Relaxed structures from a DFT study of Be on Ga's site at the Ga core of the 90° Shockley partial in GaAs (F-43m)

They can include metastable forms and reference structures, such as a clean host or a free molecule. Learned potentials proposed many of the starting structures, and made any amorphous part.

The defect in the dipole's cell (As288BeGa287, charge +2, net moment 1 μB), relaxed in r2SCAN:
576
Lattice="19.6274 -19.6999 0.0151 21.968 19.6999 -0.0305 0 0 16.0337" pbc="T T T"
As 10.98 -10.259 0.016
As 17.968 -10.248 0.008
Ga 20.287 -9.432 0.006
As 20.321 -6.974 0.011
As 27.201 -6.991 0.004
Ga 22.639 -6.153 0.008
Ga 29.504 -6.199 0.023
Ga 8.592 -6.132 0.002
Ga 15.697 -6.141 0.006
As 15.817 -3.68 0.005
As 22.758 -3.693 0.008
As 29.561 -3.743 0.015
Ga 18.181 -2.867 0.012
Ga 25.079 -2.864 -0.001
As 18.497 -0.419 0.02
Ga 20.832 0.424 -0.003
As 35.45 2.826 -0.002
As 21.136 2.87 0.006
As 14.375 3.01 0.019
Ga 23.471 3.707 -0.001
Ga 16.66 3.764 0.018
As 30.601 6.1 0.027
As 16.717 6.196 0.017
As 23.581 6.161 0.001
Ga 12.148 7.007 -0.004
Ga 19.013 6.999 0.005
Ga 25.912 6.972 0.001
Ga 32.939 6.951 -0.005
As 12.137 9.429 -0.004
As 19.028 9.444 0.006
As 25.947 9.434 -0.005
Ga 14.436 10.217 0.034
Ga 21.326 10.268 -0.006
Ga 28.273 10.251 0.004
As 21.287 12.724 -0.014
As 28.246 12.719 -0.016
Ga 16.692 13.469 -0.009
Ga 23.589 13.545 -0.021
Ga 18.853 16.8 -0.027
Ga 30.587 3.615 0.083
As 14.407 12.653 0.072
Ga 31.872 -3.015 0.216
Ga 13.89 0.633 0.305
As 32.431 -0.625 0.722
Ga 11.659 0.65 1.374
As 34.727 -0.616 1.734
As 12.24 -3.579 1.886
Ga 24.317 0.425 1.938
Ga 39.293 0.434 1.948
As 10.989 2.962 1.926
Ga 6.489 3.764 1.949
As 21.994 19.279 1.943
As 16.991 -16.814 1.999
Ga 19.294 -15.983 1.998
As 19.173 -13.531 2.004
As 26.05 -13.501 1.989
Ga 14.471 -12.746 2.011
Ga 21.476 -12.711 1.999
As 14.465 -10.262 2.009
As 21.439 -10.258 2.005
As 28.306 -10.243 1.998
Ga 30.617 -9.496 2.011
Ga 9.815 -9.403 2.022
Ga 16.799 -9.433 2.014
Ga 23.741 -9.435 2.004
As 30.606 -7.073 2.014
As 16.836 -6.963 2.023
As 23.768 -6.983 2.009
As 9.825 -6.907 2.005
Ga 19.174 -6.152 2.017
Ga 26.071 -6.174 2.005
Ga 12.175 -6.07 1.958
As 5.025 -3.679 2.008
As 19.298 -3.691 2.026
As 26.162 -3.718 2.003
Ga 35.107 -3.034 2.006
Ga 21.638 -2.86 2.01
Ga 28.467 -2.933 2.016
Ga 7.344 -2.822 2.03
Ga 14.681 -2.819 1.998
As 28.785 -0.476 1.951
As 21.957 -0.411 1.993
Ga 4.633 0.432 2.014
As 4.243 2.876 1.984
As 17.718 2.874 2.023
As 24.633 2.871 1.992
Ga 34.157 3.571 2.003
Ga 20.026 3.703 2.016
Ga 27.008 3.666 1.999
Ga 13.232 3.855 1.986
As 27.087 6.135 2
As 34.102 6.072 1.99
As 20.13 6.157 2.01
As 13.281 6.263 2.016
Ga 29.435 6.936 2.037
Ga 8.7 7.033 1.96
Ga 15.589 7.002 2.021
Ga 22.439 6.988 2.006
As 15.588 9.433 2.032
As 22.474 9.446 2.001
As 29.461 9.424 2.008
Ga 17.88 10.25 2.011
Ga 24.788 10.267 1.998
As 17.838 12.695 2.007
As 24.761 12.729 1.988
Ga 20.123 13.529 1.992
Ga 27.079 13.557 1.99
As 20.014 15.982 1.976
Ga 22.295 16.82 1.965
Ga 32.892 -6.296 2.119
As 7.03 -0.356 2.095
As 15.175 -0.401 2.102
Ga 17.481 0.422 2.062
As 31.709 2.769 2.136
As 32.854 -3.867 2.242
Ga 31.031 0.396 2.452
As 11.672 -0.364 3.682
Ga 11.14 -2.782 3.931
As 38.088 -0.427 3.891
Ga 27.638 0.403 3.906
Ga 35.699 0.417 3.868
Ga 9.881 3.839 3.935
As 20.444 -16.821 4.003
Ga 22.728 -15.983 4.002
As 15.678 -13.54 4.01
As 22.618 -13.537 4.006
Ga 18 -12.716 4.007
Ga 24.905 -12.713 4.004
As 10.98 -10.267 4.021
As 17.97 -10.256 4.012
As 24.865 -10.271 4.01
Ga 27.156 -9.467 4.005
Ga 13.302 -9.397 4.007
Ga 20.289 -9.439 4.011
As 20.324 -6.981 4.016
As 27.156 -7.038 4.012
As 13.322 -6.906 3.993
Ga 29.466 -6.329 4.017
Ga 22.639 -6.157 4.013
Ga 15.678 -6.116 4.028
Ga 8.665 -6.037 4.015
As 29.457 -3.917 4.005
As 36.241 -3.764 4.028
As 22.754 -3.7 4.011
As 15.773 -3.646 4.046
As 8.679 -3.524 4.007
Ga 3.789 -2.887 4
Ga 18.158 -2.851 4.03
Ga 25.07 -2.878 4.005
As 3.457 -0.429 3.971
As 25.335 -0.425 3.981
Ga 1.132 0.427 3.969
Ga 20.865 0.422 4.034
As 28.146 2.825 4.026
As 14.285 2.888 3.975
As 21.154 2.871 4.015
As 35.422 2.858 3.989
As 7.604 3.015 3.979
Ga 16.592 3.697 4.019
Ga 23.488 3.702 4.002
Ga 37.76 3.701 3.968
As 16.684 6.148 4.023
As 23.595 6.163 4.004
As 9.851 6.258 3.955
Ga 32.94 6.938 4.004
Ga 12.145 7.037 4.017
Ga 18.988 6.967 4.013
Ga 25.926 6.982 4.002
As 19.014 9.418 4.011
As 12.132 9.458 4.018
As 25.967 9.452 3.998
Ga 14.444 10.205 4.044
Ga 21.313 10.252 4.005
Ga 28.298 10.286 4.005
As 21.275 12.707 3.996
As 28.3 12.771 3.99
Ga 16.693 13.487 4.018
Ga 23.575 13.529 3.989
As 23.46 15.985 3.974
Ga 18.856 16.821 3.971
As 18.509 -0.407 4.094
Ga 14.02 0.43 4.087
Ga 30.57 3.607 4.131
As 30.596 6.093 4.07
As 14.425 12.631 4.082
Ga 31.667 -3.041 4.245
Ga 8.004 0.623 4.167
As 31.149 -0.638 4.773
Ga 10.386 0.64 5.475
As 28.846 -0.624 5.765
As 34.783 -0.479 5.917
Ga 39.248 0.423 5.909
As 10.943 2.973 5.932
As 21.973 19.282 5.931
As 16.964 -16.822 6.006
Ga 19.274 -15.991 6.007
As 19.161 -13.537 6.015
As 26.049 -13.5 6.017
Ga 14.509 -12.702 6.016
Ga 21.466 -12.718 6.014
As 21.43 -10.265 6.019
As 14.483 -10.233 6.009
As 28.309 -10.246 6.009
Ga 30.611 -9.472 6.038
Ga 9.814 -9.407 6.026
Ga 16.815 -9.424 6.017
Ga 23.732 -9.446 6.016
As 16.85 -6.962 6.018
As 23.754 -6.996 6.02
As 30.604 -7.046 6.044
As 9.822 -6.912 6.023
Ga 19.184 -6.152 6.021
Ga 26.058 -6.204 6.02
Ga 12.166 -6.065 6.013
As 26.123 -3.758 6.019
As 5.001 -3.705 5.999
As 19.308 -3.695 6.023
As 12.216 -3.569 6.012
Ga 28.423 -3.028 5.991
Ga 7.315 -2.852 5.994
Ga 21.646 -2.865 6.019
Ga 35.082 -2.942 6.015
As 6.812 -0.416 6.035
As 21.968 -0.417 6.034
Ga 4.498 0.437 5.983
Ga 24.293 0.436 6.007
As 4.238 2.887 5.99
As 17.696 2.868 6.026
As 24.616 2.879 6.015
Ga 13.257 3.74 5.994
Ga 20.017 3.691 6.015
Ga 26.975 3.694 6.004
Ga 34.239 3.688 6.032
Ga 6.497 3.764 6.017
As 20.124 6.149 6.016
As 13.261 6.18 6.006
As 27.076 6.155 6.013
As 34.156 6.15 6.006
Ga 8.705 7.024 5.973
Ga 15.563 6.972 6.028
Ga 22.437 6.976 6.008
Ga 29.42 6.963 6.046
As 15.577 9.409 6.045
As 22.47 9.434 6.007
As 29.455 9.441 6.017
Ga 17.873 10.225 6.015
Ga 24.786 10.253 6.002
As 17.841 12.67 6.01
As 24.752 12.714 5.992
Ga 20.119 13.529 5.998
Ga 27.068 13.535 5.988
As 20.007 15.986 5.981
Ga 22.288 16.822 5.976
Ga 32.901 -6.285 6.096
Ga 14.63 -2.787 6.067
Ga 17.315 0.426 6.087
As 31.911 2.823 6.149
As 32.869 -3.853 6.173
As 14.908 -0.334 6.218
Ga 32.555 0.442 6.455
As 10.138 -0.412 7.707
Ga 10.811 -2.809 7.926
As 25.497 -0.422 7.946
Ga 27.893 0.416 7.901
Ga 35.935 0.39 7.874
Ga 9.852 3.814 7.94
As 20.438 -16.824 8.01
Ga 22.726 -15.99 8.016
As 15.681 -13.531 8.022
As 22.624 -13.537 8.016
Ga 18.001 -12.708 8.023
Ga 24.907 -12.689 8.019
As 10.98 -10.259 8.032
As 17.968 -10.248 8.025
As 24.881 -10.245 8.021
Ga 13.309 -9.415 8.017
Ga 20.287 -9.433 8.024
Ga 27.182 -9.44 8.018
As 20.321 -6.974 8.029
As 27.201 -6.993 8.026
As 13.345 -6.935 8.001
Ga 22.639 -6.152 8.025
Ga 29.504 -6.199 8.042
Ga 8.589 -6.135 8.027
Ga 15.696 -6.14 8.025
As 36.23 -3.792 8.002
As 8.495 -3.672 8.026
As 15.814 -3.68 8.028
As 22.758 -3.693 8.026
As 29.561 -3.743 8.033
Ga 3.806 -2.88 8.011
Ga 18.178 -2.867 8.031
Ga 25.079 -2.864 8.017
As 3.454 -0.425 8.01
As 18.495 -0.42 8.048
As 38.234 -0.436 7.951
Ga 1.105 0.42 7.99
Ga 20.83 0.422 8.019
As 35.449 2.825 8.014
As 7.623 2.899 7.999
As 21.135 2.869 8.024
As 28.184 2.854 7.985
As 14.363 2.999 8.029
Ga 23.47 3.705 8.017
Ga 37.76 3.712 7.997
Ga 16.649 3.757 8.03
As 30.602 6.1 8.044
As 9.839 6.233 7.973
As 16.711 6.19 8.033
As 23.58 6.159 8.018
Ga 12.141 6.998 8.004
Ga 19.008 6.994 8.021
Ga 25.911 6.97 8.019
Ga 32.939 6.95 8.011
As 12.135 9.423 8.011
As 19.024 9.439 8.023
As 25.946 9.431 8.012
Ga 14.433 10.214 8.049
Ga 28.271 10.248 8.022
Ga 21.322 10.263 8.011
As 21.28 12.718 8.004
As 28.243 12.714 8.003
Ga 16.691 13.467 8.008
Ga 23.582 13.537 7.997
As 23.471 15.994 7.982
Ga 18.852 16.8 7.989
Ga 7.861 0.436 8.06
Ga 30.587 3.615 8.1
As 14.405 12.65 8.089
Ga 31.873 -3.015 8.233
Ga 13.887 0.619 8.306
As 32.433 -0.625 8.739
Ga 11.619 0.677 9.292
As 34.729 -0.618 9.751
As 12.219 -3.551 9.901
As 10.99 2.972 9.9
As 16.988 -16.816 10.018
Ga 19.291 -15.984 10.02
As 19.172 -13.532 10.022
As 26.047 -13.519 10.012
Ga 14.471 -12.746 10.028
Ga 21.475 -12.712 10.021
As 14.465 -10.262 10.025
As 21.439 -10.259 10.024
As 28.308 -10.265 10.02
Ga 30.614 -9.504 10.027
Ga 9.816 -9.405 10.039
Ga 16.799 -9.433 10.032
Ga 23.739 -9.433 10.024
As 30.605 -7.079 10.031
As 16.836 -6.963 10.041
As 23.767 -6.982 10.027
As 9.826 -6.912 10.023
Ga 19.174 -6.152 10.035
Ga 26.071 -6.174 10.024
Ga 12.167 -6.05 9.974
As 5.008 -3.69 10.027
As 19.297 -3.691 10.044
As 26.163 -3.718 10.021
Ga 35.107 -3.037 10.023
Ga 21.637 -2.86 10.027
Ga 28.467 -2.933 10.033
Ga 14.666 -2.819 10.016
As 28.786 -0.477 9.968
As 21.957 -0.411 10.013
Ga 4.586 0.412 10.013
Ga 24.317 0.425 9.956
Ga 39.287 0.432 9.971
As 4.242 2.867 9.999
As 17.709 2.871 10.038
As 24.633 2.871 10.01
Ga 34.158 3.571 10.02
Ga 6.501 3.742 10.003
Ga 20.019 3.7 10.032
Ga 27.008 3.666 10.016
Ga 13.233 3.856 9.997
As 27.087 6.135 10.017
As 34.102 6.071 10.007
As 20.126 6.153 10.026
As 13.277 6.262 10.027
Ga 8.7 7.005 9.985
Ga 15.585 7 10.037
Ga 22.436 6.984 10.022
As 15.585 9.43 10.048
As 22.47 9.441 10.018
As 29.461 9.424 10.026
Ga 17.877 10.247 10.029
Ga 24.784 10.262 10.014
As 17.835 12.692 10.024
As 24.755 12.723 10.005
Ga 20.12 13.526 10.01
Ga 27.07 13.55 10.007
As 20.009 15.979 9.994
Ga 22.289 16.817 9.986
As 21.984 19.276 9.974
Ga 32.89 -6.3 10.136
Ga 7.314 -2.808 10.059
As 15.146 -0.401 10.125
Ga 17.459 0.42 10.084
Ga 29.436 6.936 10.054
As 6.957 -0.357 10.151
As 31.709 2.769 10.153
As 32.854 -3.87 10.258
Ga 31.032 0.395 10.469
As 11.549 -0.33 11.694
As 38.087 -0.429 11.915
Ga 27.639 0.403 11.922
Ga 35.699 0.416 11.887
Ga 9.85 3.73 11.921
As 20.445 -16.823 12.022
Ga 22.733 -15.994 12.02
As 15.678 -13.542 12.027
As 22.62 -13.545 12.024
Ga 18 -12.717 12.025
Ga 24.905 -12.715 12.019
As 10.98 -10.269 12.038
As 17.97 -10.257 12.03
As 24.864 -10.273 12.026
Ga 27.158 -9.474 12.022
Ga 13.301 -9.395 12.021
Ga 20.289 -9.439 12.029
As 20.324 -6.982 12.033
As 27.157 -7.044 12.029
As 13.321 -6.902 12.004
Ga 29.466 -6.332 12.033
Ga 22.638 -6.156 12.03
Ga 15.677 -6.114 12.045
Ga 8.661 -6.041 12.028
As 29.458 -3.919 12.021
As 36.238 -3.768 12.046
As 22.754 -3.7 12.028
As 8.671 -3.536 12.016
Ga 3.782 -2.882 12.02
Ga 18.154 -2.851 12.046
Ga 25.07 -2.877 12.021
Ga 11.115 -2.77 11.956
As 3.454 -0.427 12.006
As 25.337 -0.424 11.997
Ga 1.134 0.424 11.998
Be 7.45 0.672 12.022
As 28.147 2.825 12.043
As 7.593 2.857 11.993
As 14.272 2.887 11.991
As 21.15 2.871 12.03
As 35.421 2.857 12.007
Ga 16.585 3.692 12.035
Ga 23.485 3.702 12.018
Ga 37.759 3.7 11.986
As 16.681 6.145 12.039
As 9.837 6.176 11.976
As 23.594 6.162 12.02
Ga 32.94 6.937 12.02
Ga 12.123 7.008 12.027
Ga 18.986 6.965 12.029
Ga 25.925 6.981 12.018
As 12.121 9.435 12.033
As 19.013 9.416 12.027
As 25.966 9.45 12.014
Ga 21.311 10.25 12.022
Ga 28.296 10.285 12.021
As 21.273 12.706 12.014
As 28.297 12.769 12.005
Ga 16.688 13.481 12.036
Ga 23.574 13.529 12.007
As 23.457 15.983 11.993
Ga 18.854 16.818 11.99
As 15.77 -3.644 12.061
As 18.499 -0.406 12.112
Ga 13.959 0.425 12.09
Ga 20.858 0.422 12.05
Ga 30.57 3.607 12.148
As 30.596 6.093 12.087
Ga 14.434 10.192 12.06
As 14.42 12.621 12.098
Ga 31.667 -3.043 12.262
As 31.15 -0.639 12.789
As 28.846 -0.624 13.781
Ga 10.868 0.658 13.771
As 34.781 -0.48 13.936
As 6.955 -0.346 13.911
Ga 39.253 0.423 13.932
As 16.966 -16.822 14.024
Ga 19.277 -15.993 14.024
As 19.162 -13.539 14.032
As 26.052 -13.512 14.025
Ga 14.508 -12.703 14.031
Ga 21.468 -12.721 14.029
As 21.43 -10.266 14.035
As 28.312 -10.261 14.021
As 14.483 -10.233 14.023
Ga 9.815 -9.409 14.042
Ga 16.814 -9.424 14.033
Ga 23.731 -9.444 14.03
As 16.85 -6.963 14.033
As 23.753 -6.995 14.036
As 9.822 -6.916 14.034
Ga 19.184 -6.152 14.037
Ga 26.057 -6.203 14.034
Ga 12.166 -6.072 14.025
As 26.123 -3.757 14.034
As 5.017 -3.688 14.013
As 19.308 -3.695 14.038
As 12.219 -3.577 14.019
Ga 28.423 -3.028 14.006
Ga 21.646 -2.865 14.035
Ga 35.081 -2.943 14.032
Ga 7.323 -2.802 13.984
As 21.968 -0.417 14.047
Ga 4.587 0.418 13.991
Ga 24.293 0.437 14.022
As 4.254 2.873 14.004
As 17.693 2.869 14.043
As 24.616 2.88 14.031
As 10.973 3.038 13.977
Ga 20.016 3.692 14.031
Ga 26.974 3.694 14.02
Ga 34.238 3.688 14.049
Ga 6.512 3.752 13.984
Ga 13.298 3.781 14.017
As 13.27 6.208 14.024
As 20.125 6.15 14.033
As 27.075 6.155 14.03
As 34.156 6.15 14.023
Ga 8.707 7.004 13.982
Ga 15.575 6.984 14.045
Ga 22.438 6.978 14.024
As 22.473 9.437 14.023
As 29.455 9.441 14.034
Ga 17.877 10.23 14.031
Ga 24.789 10.258 14.018
As 17.843 12.673 14.027
As 24.759 12.721 14.008
Ga 20.121 13.532 14.015
Ga 27.076 13.549 14.003
As 20.009 15.988 14
Ga 22.291 16.824 13.994
As 21.98 19.283 13.959
Ga 30.61 -9.477 14.052
As 30.603 -7.051 14.06
Ga 32.9 -6.288 14.112
Ga 14.627 -2.783 14.082
Ga 17.299 0.43 14.101
Ga 29.419 6.963 14.063
As 15.581 9.417 14.062
As 32.868 -3.855 14.19
As 14.881 -0.325 14.225
As 31.911 2.823 14.166
Ga 32.553 0.442 14.472
As 10.192 -0.441 15.812
Ga 27.893 0.416 15.917
Ga 35.933 0.391 15.891
As 20.447 -16.824 16.025
Ga 22.735 -15.993 16.019
As 15.681 -13.53 16.039
As 22.628 -13.54 16.03
Ga 18.001 -12.708 16.039
Ga 24.909 -12.689 16.022
As 24.882 -10.245 16.032
Ga 13.311 -9.42 16.032
Ga 27.182 -9.437 16.025
As 13.348 -6.943 16.013
As 36.231 -3.791 16.02
As 8.502 -3.666 16.019
Ga 3.822 -2.869 16.024
Ga 10.837 -2.856 15.952
As 3.515 -0.41 16.025
As 25.497 -0.422 15.961
As 38.232 -0.436 15.969
Ga 1.146 0.422 16.004
Ga 7.897 0.473 15.997
As 7.633 2.922 15.996
As 28.183 2.854 16.001
Ga 37.76 3.712 16.012
Ga 9.867 3.824 16.008
As 9.846 6.241 15.995
As 23.484 16.003 15.997
